Relaxed crystal structures

LiSiS (P-3m1), relaxed in r2SCAN+rVV10:
{"group": "P-3m1", "cell": {"a": 3.966, "c": 8.141}, "sites": [["Si", "2d", "1/3", "2/3", 0.0472], ["S", "2d", "1/3", "2/3", 0.311], ["Li", "2d", "1/3", "2/3", 0.6247]]}

LiSi7S (P-3m1), relaxed in r2SCAN+rVV10:
{"group": "P-3m1", "cell": {"a": 3.87, "c": 26.961}, "sites": [["Si", "2d", "1/3", "2/3", 0.0144], ["Si", "2d", "1/3", "2/3", 0.1017], ["Si", "2c", 0, 0, 0.1304], ["Si", "2c", 0, 0, 0.2177], ["Si", "2d", "1/3", "2/3", 0.7536], ["Si", "2d", "1/3", "2/3", 0.6662], ["Si", "2d", "1/3", "2/3", 0.3628], ["S", "2d", "1/3", "2/3", 0.4423], ["Li", "2d", "1/3", "2/3", 0.5367]]}

LiSi6S (R-3m), relaxed in r2SCAN+rVV10:
{"group": "R-3m", "cell": {"a": 3.875, "c": 71.429}, "sites": [["Si", "6c", 0, 0, 0.0165], ["Si", "6c", 0, 0, 0.694], ["Si", "6c", 0, 0, 0.7269], ["Si", "6c", 0, 0, 0.4044], ["Si", "6c", 0, 0, 0.4374], ["Si", "6c", 0, 0, 0.1149], ["S", "6c", 0, 0, 0.1449], ["Li", "6c", 0, 0, 0.8194]]}

LiSi5 (P-3m1), relaxed in r2SCAN+rVV10:
{"group": "P-3m1", "cell": {"a": 3.843, "c": 17.755}, "sites": [["Si", "2d", "1/3", "2/3", 0.0221], ["Si", "2d", "1/3", "2/3", 0.1547], ["Si", "2c", 0, 0, 0.1987], ["Si", "2c", 0, 0, 0.3312], ["Si", "2d", "1/3", "2/3", 0.6195], ["Li", "2d", "1/3", "2/3", 0.4571]]}

LiSi5S (P-3m1), relaxed in r2SCAN+rVV10:
{"group": "P-3m1", "cell": {"a": 3.881, "c": 20.672}, "sites": [["Si", "2d", "1/3", "2/3", 0.0186], ["Si", "2d", "1/3", "2/3", 0.1325], ["Si", "2c", 0, 0, 0.1699], ["Si", "2c", 0, 0, 0.2838], ["Si", "2d", "1/3", "2/3", 0.6788], ["S", "2d", "1/3", "2/3", 0.5751], ["Li", "2d", "1/3", "2/3", 0.4518]]}

LiSi6S (R-3m), relaxed in r2SCAN:
{"group": "R-3m", "cell": {"a": 3.883, "c": 71.582}, "sites": [["Si", "6c", 0, 0, 0.0165], ["Si", "6c", 0, 0, 0.6939], ["Si", "6c", 0, 0, 0.7269], ["Si", "6c", 0, 0, 0.4044], ["Si", "6c", 0, 0, 0.4373], ["Si", "6c", 0, 0, 0.1148], ["S", "6c", 0, 0, 0.1448], ["Li", "6c", 0, 0, 0.8192]]}

LiSi6S (C2/m), relaxed in r2SCAN+rVV10:
{"group": "C2/m", "cell": {"a": 42.57, "b": 3.883, "c": 7.708, "beta": 89.46}, "sites": [["Si", "4i", 0.0165, 0, 0.1204], ["Si", "4i", 0.0154, 0, 0.6279], ["Si", "4i", 0.5479, 0, 0.1169], ["Si", "4i", 0.5473, 0, 0.6284], ["Si", "4i", 0.5772, 0, 0.3712], ["Si", "4i", 0.5816, 0, 0.871], ["Si", "4i", 0.1081, 0, 0.3689], ["Si", "4i", 0.1141, 0, 0.8706], ["Si", "4i", 0.1436, 0, 0.1314], ["Si", "4i", 0.1425, 0, 0.6054], ["Si", "4i", 0.672, 0, 0.2117], ["Si", "4i", 0.6707, 0, 0.5261], ["S", "4i", 0.7204, 0, 0.1343], ["S", "4i", 0.7175, 0, 0.6197], ["Li", "4i", 0.252, 0, 0.1298], ["Li", "4i", 0.2471, 0, 0.6183]]}
